Tetragonal Ta4CoAl from first principles

This crystal was built from Ta4CoGa (P4/mcc; itself a constructed crystal) by replacing Ga by Al.

How was it computed?
r2SCAN: meta-GGA DFT, gave the structure
HSE06: hybrid DFT, relaxed for itself
PBEsol: plane-wave DFT, relaxed for itself
PET-OMat-S: machine-learned potential, relaxed for itself

Computing times, on virtual CPUs of a shared AMD EPYC server
Method | k-points | One run
r2SCAN | 5×5×6 | 45 s on 1 CPU
PBEsol | 5×5×6 | 24 s on 1 CPU
r2SCAN+rVV10 | 5×5×6 | 35 s on 1 CPU
HSE06 | 5×5×6 | 41 s on 6 CPUs
PET-OMat-S | n/a | under 1 s on 1 CPU
PBEsol+DMFT (w2dynamics) | 8×6×6 | not given
One run is the wall time to compute the 12-atom cell from scratch, at fixed geometry with those k-points, plus any analysis of its bands, orbitals and charges, which differs between methods. DMFT's k-points and times are for primitive cells, which can have fewer atoms, and one run covers its bands and all the iterations of its loop.

The properties listed below are for a state with no moment on Co. HSE06 tends to make a metal's bands too wide and its moments too large, so a GGA is often nearer to measurement. The density of states is a broadened average over interpolated bands, and can be 20% or more from the value at the Fermi level itself.

Where are the atoms?
data_Ta4CoAl
_symmetry_space_group_name_H-M 'P4/mcc'
_symmetry_Int_Tables_number 124
_cell_length_a 6.248
_cell_length_b 6.248
_cell_length_c 5.024
_cell_angle_alpha 90
_cell_angle_beta 90
_cell_angle_gamma 90
loop_
_atom_site_label
_atom_site_fract_x
_atom_site_fract_y
_atom_site_fract_z
Co1 0 0 0.25
Al1 0.5 0.5 0.25
Ta1 0.1438 0.3283 0

What does the calculation predict?
Property | r2SCAN | HSE06 | PBEsol | PET-OMat-S
Formation energy (eV/atom) | −0.199 | −0.157 | −0.201 | −0.202
Volume per atom (Å³) | 16.35 | 16.34 | 16.10 | 16.59
Bulk modulus (GPa) | 203 | 205 | 203 | 184
Density of states within 0.4 eV of E_F (states/eV per atom) | 0.78 | 0.59 | 0.86 | n/a
Shear modulus (GPa) | 107 | 117 | 99 | 85
Debye temperature from elasticity (K) | 365 | 380 | 351 | 327

It has no band gap in r2SCAN, and the states at the Fermi level are mainly Ta d. It has none in HSE06 either. Dynamical mean-field theory (PBEsol+DMFT in w2dynamics; U = 7.3 eV and J = 0.88 eV on Co d) describes the paramagnet at 600 K. Such results depend on U and J. The paramagnet is a Fermi liquid. It has a mass enhancement of 1.1 and no large unscreened d moment.

What is known of its stability?
At 0 K, PBEsol finds no imaginary vibration at the zone centre.